Relaxed structures from a DFT study of the reaction Si3H8(g) → Si3H7* + H* (dissociative adsorption) at neighbouring atoms of two dimers in one row (bare Si and bare Si) on clean Si(001)-2×1

They can include metastable forms and reference structures, such as a clean host or a free molecule. Learned potentials proposed many of the starting structures, and made any amorphous part.

A slab (H40Si115), relaxed in r2SCAN+rVV10 with the first 64 atoms held:
155
Lattice="15.3748 0 0 0 15.3748 0 0 0 27.5" pbc="T T F"
H 1.922 0.789 6
H 5.766 0.789 6
H 9.609 0.789 6
H 13.453 0.789 6
H 1.922 3.055 6
H 5.766 3.055 6
H 9.609 3.055 6
H 13.453 3.055 6
H 1.922 4.633 6
H 5.766 4.633 6
H 9.609 4.633 6
H 13.453 4.633 6
H 1.922 6.899 6
H 5.766 6.899 6
H 9.609 6.899 6
H 13.453 6.899 6
H 1.922 8.476 6
H 5.766 8.476 6
H 9.609 8.476 6
H 13.453 8.476 6
H 1.922 10.742 6
H 5.766 10.742 6
H 9.609 10.742 6
H 13.453 10.742 6
H 1.922 12.32 6
H 5.766 12.32 6
H 9.609 12.32 6
H 13.453 12.32 6
H 1.922 14.586 6
H 5.766 14.586 6
H 9.609 14.586 6
H 13.453 14.586 6
Si 1.922 1.922 6.968
Si 5.766 1.922 6.968
Si 9.609 1.922 6.968
Si 13.453 1.922 6.968
Si 1.922 5.766 6.968
Si 5.766 5.766 6.968
Si 9.609 5.766 6.968
Si 13.453 5.766 6.968
Si 1.922 9.609 6.968
Si 5.766 9.609 6.968
Si 9.609 9.609 6.968
Si 13.453 9.609 6.968
Si 1.922 13.453 6.968
Si 5.766 13.453 6.968
Si 9.609 13.453 6.968
Si 13.453 13.453 6.968
Si 0 1.922 8.327
Si 3.844 1.922 8.327
Si 7.687 1.922 8.327
Si 11.531 1.922 8.327
Si 0 5.766 8.327
Si 3.844 5.766 8.327
Si 7.687 5.766 8.327
Si 11.531 5.766 8.327
Si 0 9.609 8.327
Si 3.844 9.609 8.327
Si 7.687 9.609 8.327
Si 11.531 9.609 8.327
Si 0 13.453 8.327
Si 3.844 13.453 8.327
Si 7.687 13.453 8.327
Si 11.531 13.453 8.327
Si 3.86 0 9.686
Si 7.621 0 9.683
Si 11.545 0 9.685
Si 15.312 0 9.682
Si 3.904 3.844 9.684
Si 7.67 3.843 9.686
Si 11.597 3.844 9.682
Si 15.359 3.843 9.685
Si 3.858 7.687 9.685
Si 7.623 7.687 9.679
Si 11.553 7.687 9.68
Si 15.312 7.687 9.68
Si 3.904 11.531 9.684
Si 7.67 11.531 9.686
Si 11.597 11.531 9.682
Si 15.359 11.532 9.685
Si 1.892 0 10.944
Si 9.575 0 10.942
Si 1.949 3.846 10.947
Si 9.642 3.843 10.94
Si 1.889 7.687 10.94
Si 9.583 7.687 10.927
Si 1.949 11.529 10.947
Si 9.642 11.532 10.94
Si 5.735 0 11.146
Si 13.423 0 11.139
Si 5.792 3.841 11.142
Si 13.483 3.847 11.143
Si 5.738 7.687 11.138
Si 13.426 7.687 11.139
Si 5.792 11.534 11.142
Si 13.483 11.527 11.143
Si 1.92 1.922 12.271
Si 9.608 1.922 12.27
Si 1.918 5.767 12.268
Si 9.616 5.771 12.257
Si 1.919 9.608 12.268
Si 9.615 9.603 12.256
Si 1.92 13.453 12.272
Si 9.608 13.452 12.271
Si 13.454 1.922 12.547
Si 5.762 5.765 12.545
Si 5.762 9.61 12.545
Si 13.454 13.452 12.546
Si 5.762 1.921 12.557
Si 13.464 5.771 12.551
Si 13.464 9.603 12.552
Si 5.762 13.453 12.556
Si 0.103 1.817 13.803
Si 7.793 1.814 13.809
Si 3.733 2.03 13.812
Si 11.428 2.031 13.801
Si 3.725 5.673 13.779
Si 11.43 5.665 13.797
Si 0.112 5.895 13.815
Si 7.797 5.87 13.781
Si 0.112 9.478 13.815
Si 7.797 9.503 13.781
Si 3.725 9.702 13.78
Si 11.429 9.711 13.797
Si 3.734 13.347 13.812
Si 11.428 13.345 13.801
Si 0.102 13.557 13.804
Si 7.792 13.559 13.809
Si 2.841 0.001 14.543
Si 10.552 0 14.539
Si 8.681 3.846 14.533
Si 0.978 3.855 14.522
Si 10.543 7.688 14.544
Si 0.977 11.518 14.523
Si 8.681 11.527 14.533
Si 2.936 7.688 14.692
Si 3.199 3.863 15.238
Si 8.297 7.686 15.242
Si 3.198 11.513 15.238
Si 0.615 0 15.262
Si 8.328 -0.001 15.264
Si 10.906 3.849 15.256
Si 0.617 7.687 15.326
Si 10.906 11.526 15.255
H 6.157 5.203 16.201
H 3.797 7.685 16.248
H 6.159 10.164 16.202
Si 5.876 5.678 17.579
Si 4.653 7.684 17.553
Si 5.878 9.688 17.579
H 5.104 4.65 18.317
H 7.155 5.949 18.283
H 7.158 9.416 18.283
H 5.107 10.718 18.317
H 3.592 7.685 18.595

A slab (H40Si115), relaxed in r2SCAN+rVV10 with the first 64 atoms held:
155
Lattice="15.3748 0 0 0 15.3748 0 0 0 27.5" pbc="T T F"
H 1.922 0.789 6
H 5.766 0.789 6
H 9.609 0.789 6
H 13.453 0.789 6
H 1.922 3.055 6
H 5.766 3.055 6
H 9.609 3.055 6
H 13.453 3.055 6
H 1.922 4.633 6
H 5.766 4.633 6
H 9.609 4.633 6
H 13.453 4.633 6
H 1.922 6.899 6
H 5.766 6.899 6
H 9.609 6.899 6
H 13.453 6.899 6
H 1.922 8.476 6
H 5.766 8.476 6
H 9.609 8.476 6
H 13.453 8.476 6
H 1.922 10.742 6
H 5.766 10.742 6
H 9.609 10.742 6
H 13.453 10.742 6
H 1.922 12.32 6
H 5.766 12.32 6
H 9.609 12.32 6
H 13.453 12.32 6
H 1.922 14.586 6
H 5.766 14.586 6
H 9.609 14.586 6
H 13.453 14.586 6
Si 1.922 1.922 6.968
Si 5.766 1.922 6.968
Si 9.609 1.922 6.968
Si 13.453 1.922 6.968
Si 1.922 5.766 6.968
Si 5.766 5.766 6.968
Si 9.609 5.766 6.968
Si 13.453 5.766 6.968
Si 1.922 9.609 6.968
Si 5.766 9.609 6.968
Si 9.609 9.609 6.968
Si 13.453 9.609 6.968
Si 1.922 13.453 6.968
Si 5.766 13.453 6.968
Si 9.609 13.453 6.968
Si 13.453 13.453 6.968
Si 0 1.922 8.327
Si 3.844 1.922 8.327
Si 7.687 1.922 8.327
Si 11.531 1.922 8.327
Si 0 5.766 8.327
Si 3.844 5.766 8.327
Si 7.687 5.766 8.327
Si 11.531 5.766 8.327
Si 0 9.609 8.327
Si 3.844 9.609 8.327
Si 7.687 9.609 8.327
Si 11.531 9.609 8.327
Si 0 13.453 8.327
Si 3.844 13.453 8.327
Si 7.687 13.453 8.327
Si 11.531 13.453 8.327
Si 3.861 0 9.686
Si 7.622 0 9.683
Si 11.548 0 9.685
Si 15.315 -0.001 9.683
Si 3.906 3.844 9.686
Si 7.67 3.844 9.687
Si 11.597 3.844 9.681
Si 15.363 3.843 9.684
Si 3.858 7.687 9.685
Si 7.622 7.687 9.68
Si 11.549 7.688 9.684
Si 15.31 7.687 9.678
Si 3.904 11.531 9.684
Si 7.668 11.531 9.687
Si 11.594 11.531 9.682
Si 15.356 11.534 9.681
Si 1.894 0.001 10.945
Si 9.578 -0.001 10.94
Si 1.952 3.848 10.949
Si 9.642 3.843 10.94
Si 1.887 7.686 10.938
Si 9.578 7.688 10.936
Si 1.945 11.535 10.938
Si 9.639 11.53 10.942
Si 5.737 0 11.146
Si 13.427 -0.001 11.14
Si 5.793 3.844 11.147
Si 13.486 3.843 11.137
Si 5.738 7.686 11.141
Si 13.426 7.688 11.137
Si 5.791 11.53 11.146
Si 13.482 11.531 11.137
Si 1.923 1.923 12.272
Si 9.612 1.922 12.268
Si 1.923 5.768 12.272
Si 9.615 5.768 12.264
Si 1.91 9.614 12.25
Si 9.608 9.605 12.268
Si 1.925 13.453 12.272
Si 9.611 13.452 12.269
Si 13.459 1.921 12.545
Si 13.469 5.765 12.542
Si 13.464 9.61 12.543
Si 13.458 13.451 12.547
Si 5.766 1.921 12.558
Si 5.764 5.768 12.555
Si 5.758 9.604 12.552
Si 5.764 13.453 12.556
Si 0.107 1.819 13.805
Si 7.799 1.815 13.808
Si 3.736 2.029 13.813
Si 11.433 2.027 13.796
Si 3.724 5.677 13.79
Si 11.441 5.655 13.789
Si 0.11 5.889 13.811
Si 7.801 5.87 13.798
Si 0.11 9.487 13.802
Si 7.791 9.501 13.804
Si 3.703 9.699 13.76
Si 11.435 9.717 13.793
Si 3.738 13.343 13.814
Si 11.431 13.343 13.8
Si 0.109 13.554 13.805
Si 7.796 13.561 13.806
Si 2.844 -0.001 14.545
Si 10.554 -0.001 14.538
Si 8.69 3.844 14.538
Si 0.985 3.856 14.527
Si 10.572 7.684 14.526
Si 0.989 11.517 14.527
Si 8.68 11.53 14.535
Si 2.917 7.691 14.7
Si 3.207 3.86 15.246
Si 8.347 7.683 15.25
Si 3.216 11.505 15.243
Si 0.619 -0.001 15.261
Si 8.33 0 15.263
Si 10.919 3.845 15.253
Si 0.59 7.691 15.315
Si 10.905 11.526 15.255
H 5.561 8.856 16.011
H 3.494 7.635 16.349
H 6.208 5.284 16.526
Si 4.816 8.111 17.053
Si 5.819 6.096 17.705
H 4.832 5.357 18.531
H 7.007 6.429 18.528
H 2.56 9.803 18.496
Si 3.987 9.508 18.753
H 4.791 10.752 18.78
H 4.122 8.793 20.048

A slab (H40Si115), relaxed in r2SCAN+rVV10 with the first 64 atoms held:
155
Lattice="15.3748 0 0 0 15.3748 0 0 0 27.5" pbc="T T F"
H 1.922 0.789 6
H 5.766 0.789 6
H 9.609 0.789 6
H 13.453 0.789 6
H 1.922 3.055 6
H 5.766 3.055 6
H 9.609 3.055 6
H 13.453 3.055 6
H 1.922 4.633 6
H 5.766 4.633 6
H 9.609 4.633 6
H 13.453 4.633 6
H 1.922 6.899 6
H 5.766 6.899 6
H 9.609 6.899 6
H 13.453 6.899 6
H 1.922 8.476 6
H 5.766 8.476 6
H 9.609 8.476 6
H 13.453 8.476 6
H 1.922 10.742 6
H 5.766 10.742 6
H 9.609 10.742 6
H 13.453 10.742 6
H 1.922 12.32 6
H 5.766 12.32 6
H 9.609 12.32 6
H 13.453 12.32 6
H 1.922 14.586 6
H 5.766 14.586 6
H 9.609 14.586 6
H 13.453 14.586 6
Si 1.922 1.922 6.968
Si 5.766 1.922 6.968
Si 9.609 1.922 6.968
Si 13.453 1.922 6.968
Si 1.922 5.766 6.968
Si 5.766 5.766 6.968
Si 9.609 5.766 6.968
Si 13.453 5.766 6.968
Si 1.922 9.609 6.968
Si 5.766 9.609 6.968
Si 9.609 9.609 6.968
Si 13.453 9.609 6.968
Si 1.922 13.453 6.968
Si 5.766 13.453 6.968
Si 9.609 13.453 6.968
Si 13.453 13.453 6.968
Si 0 1.922 8.327
Si 3.844 1.922 8.327
Si 7.687 1.922 8.327
Si 11.531 1.922 8.327
Si 0 5.766 8.327
Si 3.844 5.766 8.327
Si 7.687 5.766 8.327
Si 11.531 5.766 8.327
Si 0 9.609 8.327
Si 3.844 9.609 8.327
Si 7.687 9.609 8.327
Si 11.531 9.609 8.327
Si 0 13.453 8.327
Si 3.844 13.453 8.327
Si 7.687 13.453 8.327
Si 11.531 13.453 8.327
Si 3.86 0 9.688
Si 7.626 -0.001 9.686
Si 11.543 -0.001 9.69
Si 15.307 0 9.684
Si 3.908 3.844 9.682
Si 7.671 3.844 9.686
Si 11.593 3.844 9.684
Si 15.359 3.844 9.686
Si 3.86 7.687 9.684
Si 7.628 7.687 9.682
Si 11.553 7.684 9.682
Si 15.311 7.687 9.681
Si 3.907 11.533 9.679
Si 7.673 11.531 9.685
Si 11.597 11.533 9.679
Si 15.356 11.533 9.682
Si 1.888 0.002 10.942
Si 1.954 3.847 10.941
Si 9.638 3.842 10.945
Si 1.89 7.69 10.939
Si 9.588 7.682 10.937
Si 1.951 11.538 10.932
Si 9.645 11.534 10.937
Si 9.576 15.365 10.955
Si 5.739 -0.001 11.145
Si 5.793 3.843 11.141
Si 13.481 3.842 11.142
Si 5.738 7.687 11.136
Si 13.426 7.688 11.142
Si 5.792 11.535 11.136
Si 13.482 11.534 11.139
Si 13.421 15.372 11.145
Si 9.623 9.604 12.245
Si 1.921 1.925 12.269
Si 9.607 1.921 12.271
Si 1.923 5.769 12.27
Si 9.608 5.766 12.274
Si 1.917 9.618 12.255
Si 9.602 13.442 12.285
Si 1.919 13.454 12.267
Si 5.762 5.766 12.547
Si 13.456 5.764 12.548
Si 5.762 9.612 12.536
Si 13.451 9.613 12.547
Si 5.765 1.922 12.553
Si 13.448 1.922 12.553
Si 13.441 13.45 12.554
Si 5.768 13.45 12.555
Si 7.815 9.529 13.736
Si 0.104 1.816 13.803
Si 7.792 1.815 13.807
Si 3.737 2.031 13.805
Si 11.418 2.023 13.807
Si 3.74 5.662 13.806
Si 11.43 5.652 13.804
Si 0.108 5.873 13.805
Si 7.783 5.869 13.805
Si 0.107 9.507 13.797
Si 3.732 9.723 13.782
Si 11.426 9.74 13.799
Si 3.737 13.347 13.8
Si 11.417 13.326 13.819
Si 7.797 13.542 13.81
Si 0.101 13.557 13.802
Si 2.852 0.001 14.536
Si 0.992 3.844 14.539
Si 8.672 3.845 14.549
Si 2.856 7.694 14.527
Si 10.574 7.699 14.511
Si 0.993 11.533 14.541
Si 10.537 15.36 14.532
Si 8.595 11.517 14.712
Si 8.338 7.719 15.19
Si 0.628 -0.001 15.257
Si 3.216 3.847 15.265
Si 10.899 3.842 15.263
Si 0.635 7.694 15.257
Si 3.226 11.528 15.258
Si 10.921 11.524 15.316
Si 8.316 15.367 15.251
H 5.453 8.923 15.938
H 7.685 11.416 16.234
H 6.37 5.823 17.105
Si 5.905 8.975 17.355
Si 7.626 10.553 17.547
H 8.988 10 17.701
Si 6.612 6.873 18.127
H 4.759 9.491 18.159
H 8.044 6.902 18.512
H 7.395 11.633 18.54
H 5.808 6.535 19.335

A slab (H40Si115), relaxed in r2SCAN+rVV10 with the first 64 atoms held:
155
Lattice="15.3748 0 0 0 15.3748 0 0 0 27.5" pbc="T T F"
H 1.922 0.789 6
H 5.766 0.789 6
H 9.609 0.789 6
H 13.453 0.789 6
H 1.922 3.055 6
H 5.766 3.055 6
H 9.609 3.055 6
H 13.453 3.055 6
H 1.922 4.633 6
H 5.766 4.633 6
H 9.609 4.633 6
H 13.453 4.633 6
H 1.922 6.899 6
H 5.766 6.899 6
H 9.609 6.899 6
H 13.453 6.899 6
H 1.922 8.476 6
H 5.766 8.476 6
H 9.609 8.476 6
H 13.453 8.476 6
H 1.922 10.742 6
H 5.766 10.742 6
H 9.609 10.742 6
H 13.453 10.742 6
H 1.922 12.32 6
H 5.766 12.32 6
H 9.609 12.32 6
H 13.453 12.32 6
H 1.922 14.586 6
H 5.766 14.586 6
H 9.609 14.586 6
H 13.453 14.586 6
Si 1.922 1.922 6.968
Si 5.766 1.922 6.968
Si 9.609 1.922 6.968
Si 13.453 1.922 6.968
Si 1.922 5.766 6.968
Si 5.766 5.766 6.968
Si 9.609 5.766 6.968
Si 13.453 5.766 6.968
Si 1.922 9.609 6.968
Si 5.766 9.609 6.968
Si 9.609 9.609 6.968
Si 13.453 9.609 6.968
Si 1.922 13.453 6.968
Si 5.766 13.453 6.968
Si 9.609 13.453 6.968
Si 13.453 13.453 6.968
Si 0 1.922 8.327
Si 3.844 1.922 8.327
Si 7.687 1.922 8.327
Si 11.531 1.922 8.327
Si 0 5.766 8.327
Si 3.844 5.766 8.327
Si 7.687 5.766 8.327
Si 11.531 5.766 8.327
Si 0 9.609 8.327
Si 3.844 9.609 8.327
Si 7.687 9.609 8.327
Si 11.531 9.609 8.327
Si 0 13.453 8.327
Si 3.844 13.453 8.327
Si 7.687 13.453 8.327
Si 11.531 13.453 8.327
Si 3.873 0.003 9.685
Si 7.645 -0.001 9.69
Si 11.569 -0.001 9.675
Si 15.334 0.003 9.668
Si 3.889 3.845 9.679
Si 7.646 3.845 9.679
Si 11.564 3.84 9.694
Si 15.34 3.841 9.691
Si 3.879 7.686 9.69
Si 7.658 7.695 9.707
Si 11.569 7.691 9.68
Si 15.336 7.686 9.669
Si 3.885 11.529 9.676
Si 7.646 11.528 9.676
Si 11.573 11.529 9.69
Si 15.344 11.531 9.689
Si 1.904 0.005 10.939
Si 9.617 0.003 10.945
Si 1.937 3.845 10.944
Si 1.906 7.687 10.938
Si 1.936 11.525 10.948
Si 9.601 11.513 10.94
Si 9.594 3.852 10.951
Si 9.633 7.697 10.976
Si 5.754 0.014 11.143
Si 13.456 0.009 11.113
Si 13.454 3.84 11.149
Si 5.768 3.855 11.134
Si 13.458 7.674 11.112
Si 5.765 11.519 11.127
Si 13.461 11.526 11.147
Si 5.759 7.681 11.156
Si 9.613 13.436 12.247
Si 1.921 1.922 12.271
Si 9.606 1.92 12.278
Si 1.918 5.766 12.264
Si 9.591 5.765 12.283
Si 1.924 9.605 12.272
Si 9.6 9.635 12.317
Si 1.916 13.456 12.26
Si 5.759 1.94 12.55
Si 13.456 1.908 12.548
Si 13.455 5.769 12.537
Si 13.484 9.583 12.524
Si 5.731 13.45 12.516
Si 13.475 13.473 12.518
Si 5.778 5.76 12.569
Si 5.746 9.609 12.556
Si 7.76 13.428 13.741
Si 0.106 1.811 13.805
Si 11.427 1.813 13.8
Si 3.736 2.047 13.811
Si 7.78 2.057 13.812
Si 3.721 5.67 13.774
Si 7.819 5.723 13.806
Si 0.101 5.885 13.794
Si 11.43 5.864 13.788
Si 11.488 9.446 13.806
Si 0.112 9.465 13.805
Si 7.775 9.57 13.797
Si 3.712 9.701 13.8
Si 3.725 13.353 13.794
Si 0.107 13.567 13.794
Si 11.452 13.569 13.755
Si 2.859 0.014 14.535
Si 8.687 0.042 14.529
Si 10.542 3.849 14.524
Si 0.975 3.854 14.521
Si 0.959 11.517 14.506
Si 10.763 11.499 14.527
Si 2.91 7.675 14.707
Si 8.423 11.52 14.947
Si 8.45 7.662 15.013
Si 3.197 3.87 15.245
Si 8.323 3.877 15.229
Si 10.885 7.658 15.244
Si 3.175 11.536 15.229
Si 10.907 15.361 15.24
Si 0.586 7.668 15.313
Si 0.636 15.373 15.261
H 3.743 7.443 16.232
H 5.84 10.195 16.248
H 8.113 11.582 16.405
Si 7.531 7.628 17.178
Si 5.894 9.294 17.429
H 6.878 6.319 17.459
H 2.605 9.161 17.546
Si 3.796 8.285 17.551
H 8.57 7.85 18.219
H 3.651 7.201 18.553
H 6.068 10.128 18.649

A slab (H40Si115), relaxed in r2SCAN+rVV10 with the first 64 atoms held:
155
Lattice="15.3748 0 0 0 15.3748 0 0 0 27.5" pbc="T T F"
H 1.922 0.789 6
H 5.766 0.789 6
H 9.609 0.789 6
H 13.453 0.789 6
H 1.922 3.055 6
H 5.766 3.055 6
H 9.609 3.055 6
H 13.453 3.055 6
H 1.922 4.633 6
H 5.766 4.633 6
H 9.609 4.633 6
H 13.453 4.633 6
H 1.922 6.899 6
H 5.766 6.899 6
H 9.609 6.899 6
H 13.453 6.899 6
H 1.922 8.476 6
H 5.766 8.476 6
H 9.609 8.476 6
H 13.453 8.476 6
H 1.922 10.742 6
H 5.766 10.742 6
H 9.609 10.742 6
H 13.453 10.742 6
H 1.922 12.32 6
H 5.766 12.32 6
H 9.609 12.32 6
H 13.453 12.32 6
H 1.922 14.586 6
H 5.766 14.586 6
H 9.609 14.586 6
H 13.453 14.586 6
Si 1.922 1.922 6.968
Si 5.766 1.922 6.968
Si 9.609 1.922 6.968
Si 13.453 1.922 6.968
Si 1.922 5.766 6.968
Si 5.766 5.766 6.968
Si 9.609 5.766 6.968
Si 13.453 5.766 6.968
Si 1.922 9.609 6.968
Si 5.766 9.609 6.968
Si 9.609 9.609 6.968
Si 13.453 9.609 6.968
Si 1.922 13.453 6.968
Si 5.766 13.453 6.968
Si 9.609 13.453 6.968
Si 13.453 13.453 6.968
Si 0 1.922 8.327
Si 3.844 1.922 8.327
Si 7.687 1.922 8.327
Si 11.531 1.922 8.327
Si 0 5.766 8.327
Si 3.844 5.766 8.327
Si 7.687 5.766 8.327
Si 11.531 5.766 8.327
Si 0 9.609 8.327
Si 3.844 9.609 8.327
Si 7.687 9.609 8.327
Si 11.531 9.609 8.327
Si 0 13.453 8.327
Si 3.844 13.453 8.327
Si 7.687 13.453 8.327
Si 11.531 13.453 8.327
Si 3.872 0.002 9.686
Si 7.633 0 9.685
Si 15.325 0 9.677
Si 3.891 3.841 9.675
Si 7.653 3.843 9.673
Si 11.575 3.847 9.69
Si 15.347 3.842 9.684
Si 3.869 7.686 9.681
Si 7.649 7.691 9.69
Si 11.56 7.692 9.685
Si 15.321 7.69 9.675
Si 3.896 11.533 9.675
Si 7.678 11.527 9.692
Si 11.586 11.524 9.697
Si 15.354 11.531 9.69
Si 11.552 15.372 9.682
Si 1.901 0 10.939
Si 1.937 3.838 10.939
Si 9.609 3.843 10.943
Si 1.897 7.689 10.932
Si 1.946 11.532 10.946
Si 9.593 15.363 10.947
Si 9.613 7.703 10.965
Si 9.641 11.51 10.981
Si 5.747 0.006 11.148
Si 13.437 -0.001 11.124
Si 5.773 3.828 11.12
Si 13.468 3.852 11.144
Si 5.751 7.684 11.132
Si 13.442 7.695 11.135
Si 5.78 11.548 11.119
Si 13.478 11.525 11.157
Si 1.905 5.764 12.247
Si 1.922 1.918 12.27
Si 9.541 1.918 12.261
Si 9.559 5.771 12.26
Si 1.92 9.607 12.262
Si 9.593 9.594 12.341
Si 9.574 13.444 12.276
Si 1.924 13.457 12.269
Si 13.473 1.919 12.533
Si 5.756 5.746 12.513
Si 13.487 5.782 12.548
Si 5.739 9.626 12.507
Si 5.769 13.455 12.547
Si 13.47 13.463 12.543
Si 5.777 1.928 12.558
Si 13.494 9.596 12.571
Si 3.722 5.653 13.726
Si 0.113 1.812 13.81
Si 7.799 1.922 13.825
Si 11.429 1.925 13.759
Si 3.745 2.033 13.799
Si 7.766 5.692 13.767
Si 11.43 5.805 13.762
Si 0.134 5.901 13.829
Si 0.146 9.472 13.838
Si 7.733 9.64 13.767
Si 3.73 9.718 13.76
Si 11.472 9.656 13.849
Si 3.744 13.352 13.798
Si 11.433 13.412 13.774
Si 7.792 13.505 13.797
Si 0.116 13.561 13.81
Si 2.862 0.006 14.54
Si 0.993 3.853 14.525
Si 10.401 3.865 14.532
Si 1.001 11.524 14.531
Si 10.412 15.357 14.536
Si 2.999 7.679 14.652
Si 10.651 7.717 14.822
Si 8.241 7.676 14.943
Si 10.77 11.547 15.009
Si 8.359 11.552 14.986
Si 8.209 0.012 15.198
Si 8.198 3.837 15.199
Si 3.22 3.869 15.225
Si 3.225 11.523 15.234
Si 0.636 0 15.271
Si 0.689 7.682 15.348
H 4.222 7.476 16.009
H 7.826 11.539 16.38
Si 7.333 7.664 17.109
Si 4.975 7.744 17.348
H 4.512 9.109 17.707
H 7.755 6.437 17.838
H 7.809 8.846 17.88
H 4.833 4.808 18.465
H 2.702 5.971 18.69
Si 4.176 6.091 18.802
H 4.543 6.493 20.185

A slab (H40Si115), relaxed in r2SCAN+rVV10 with the first 64 atoms held:
155
Lattice="15.3748 0 0 0 15.3748 0 0 0 27.5" pbc="T T F"
H 1.922 0.789 6
H 5.766 0.789 6
H 9.609 0.789 6
H 13.453 0.789 6
H 1.922 3.055 6
H 5.766 3.055 6
H 9.609 3.055 6
H 13.453 3.055 6
H 1.922 4.633 6
H 5.766 4.633 6
H 9.609 4.633 6
H 13.453 4.633 6
H 1.922 6.899 6
H 5.766 6.899 6
H 9.609 6.899 6
H 13.453 6.899 6
H 1.922 8.476 6
H 5.766 8.476 6
H 9.609 8.476 6
H 13.453 8.476 6
H 1.922 10.742 6
H 5.766 10.742 6
H 9.609 10.742 6
H 13.453 10.742 6
H 1.922 12.32 6
H 5.766 12.32 6
H 9.609 12.32 6
H 13.453 12.32 6
H 1.922 14.586 6
H 5.766 14.586 6
H 9.609 14.586 6
H 13.453 14.586 6
Si 1.922 1.922 6.968
Si 5.766 1.922 6.968
Si 9.609 1.922 6.968
Si 13.453 1.922 6.968
Si 1.922 5.766 6.968
Si 5.766 5.766 6.968
Si 9.609 5.766 6.968
Si 13.453 5.766 6.968
Si 1.922 9.609 6.968
Si 5.766 9.609 6.968
Si 9.609 9.609 6.968
Si 13.453 9.609 6.968
Si 1.922 13.453 6.968
Si 5.766 13.453 6.968
Si 9.609 13.453 6.968
Si 13.453 13.453 6.968
Si 0 1.922 8.327
Si 3.844 1.922 8.327
Si 7.687 1.922 8.327
Si 11.531 1.922 8.327
Si 0 5.766 8.327
Si 3.844 5.766 8.327
Si 7.687 5.766 8.327
Si 11.531 5.766 8.327
Si 0 9.609 8.327
Si 3.844 9.609 8.327
Si 7.687 9.609 8.327
Si 11.531 9.609 8.327
Si 0 13.453 8.327
Si 3.844 13.453 8.327
Si 7.687 13.453 8.327
Si 11.531 13.453 8.327
Si 3.873 0.002 9.687
Si 7.637 0 9.689
Si 15.326 0 9.676
Si 3.893 3.842 9.677
Si 7.658 3.843 9.677
Si 11.574 3.847 9.693
Si 15.346 3.842 9.686
Si 3.869 7.686 9.683
Si 7.649 7.689 9.689
Si 11.562 7.691 9.682
Si 15.321 7.688 9.675
Si 3.894 11.533 9.676
Si 7.67 11.531 9.683
Si 11.585 11.526 9.692
Si 15.351 11.531 9.691
Si 11.552 15.372 9.683
Si 1.902 0.001 10.939
Si 1.937 3.838 10.939
Si 1.897 7.689 10.933
Si 1.944 11.53 10.946
Si 9.612 3.851 10.952
Si 9.614 7.7 10.957
Si 9.631 11.521 10.958
Si 9.597 15.366 10.955
Si 5.749 0.007 11.149
Si 5.777 3.83 11.123
Si 13.465 3.854 11.15
Si 5.753 7.682 11.133
Si 13.442 7.69 11.135
Si 5.78 11.546 11.119
Si 13.438 15.373 11.124
Si 13.473 11.52 11.157
Si 1.906 5.763 12.247
Si 1.923 1.919 12.271
Si 9.546 1.923 12.267
Si 9.572 5.778 12.272
Si 1.92 9.607 12.265
Si 9.604 9.61 12.295
Si 9.573 13.441 12.277
Si 1.924 13.456 12.267
Si 13.475 1.916 12.534
Si 5.763 5.747 12.52
Si 5.748 9.622 12.507
Si 5.768 13.455 12.545
Si 13.473 13.461 12.541
Si 5.779 1.928 12.561
Si 13.477 5.782 12.559
Si 13.481 9.589 12.572
Si 3.724 5.654 13.725
Si 7.76 9.625 13.749
Si 0.114 1.811 13.812
Si 7.802 1.924 13.831
Si 11.434 1.92 13.767
Si 3.746 2.034 13.802
Si 7.778 5.697 13.778
Si 11.422 5.817 13.785
Si 0.132 5.9 13.827
Si 0.139 9.469 13.836
Si 11.432 9.597 13.806
Si 3.735 9.715 13.759
Si 3.742 13.353 13.796
Si 11.436 13.417 13.775
Si 7.79 13.507 13.8
Si 0.118 13.559 13.808
Si 2.861 0.006 14.54
Si 0.993 3.853 14.525
Si 10.41 3.861 14.536
Si 0.999 11.519 14.526
Si 10.406 15.358 14.541
Si 3.001 7.68 14.655
Si 10.742 11.521 14.944
Si 8.269 7.677 14.961
Si 10.689 7.697 14.97
Si 8.344 11.545 14.982
Si 8.207 0.012 15.2
Si 8.208 3.835 15.2
Si 3.22 3.871 15.225
Si 3.223 11.523 15.229
Si 0.689 7.68 15.345
Si 0.636 15.372 15.271
H 4.197 7.452 16.012
H 7.835 11.52 16.384
Si 7.307 7.671 17.103
Si 4.951 7.79 17.337
H 4.493 9.174 17.624
H 7.699 6.433 17.83
H 7.785 8.839 17.897
H 4.758 4.901 18.553
H 2.652 6.11 18.747
Si 4.127 6.207 18.852
H 4.506 6.643 20.221
